Relaxed crystal structures

ScCuSn (F-43m), relaxed in r2SCAN:
{"group": "F-43m", "cell": {"a": 6.196}, "sites": [["Sc", "4b", 0.5, 0.5, 0.5], ["Cu", "4c", 0.25, 0.25, 0.25], ["Sn", "4a", 0, 0, 0]]}

YAgSn (F-43m), relaxed in r2SCAN:
{"group": "F-43m", "cell": {"a": 6.711}, "sites": [["Y", "4b", 0.5, 0.5, 0.5], ["Ag", "4c", 0.25, 0.25, 0.25], ["Sn", "4a", 0, 0, 0]]}

NdCuSi (P63/mmc), relaxed in r2SCAN:
{"group": "P6_3/mmc", "cell": {"a": 4.161, "c": 8.121}, "sites": [["Nd", "2a", 0, 0, 0], ["Cu", "2c", "1/3", "2/3", 0.25], ["Si", "2d", "1/3", "2/3", 0.75]]}

CeCuSi (P63/mmc), relaxed in r2SCAN:
{"group": "P6_3/mmc", "cell": {"a": 4.167, "c": 8.175}, "sites": [["Ce", "2a", 0, 0, 0], ["Cu", "2c", "1/3", "2/3", 0.25], ["Si", "2d", "1/3", "2/3", 0.75]]}

LaCuSi (I41md), relaxed in r2SCAN:
{"group": "I4_1md", "cell": {"a": 4.211, "c": 14.46}, "sites": [["La", "4a", 0, 0, 0], ["Cu", "4a", 0, 0, 0.5865], ["Si", "4a", 0, 0, 0.4182]]}
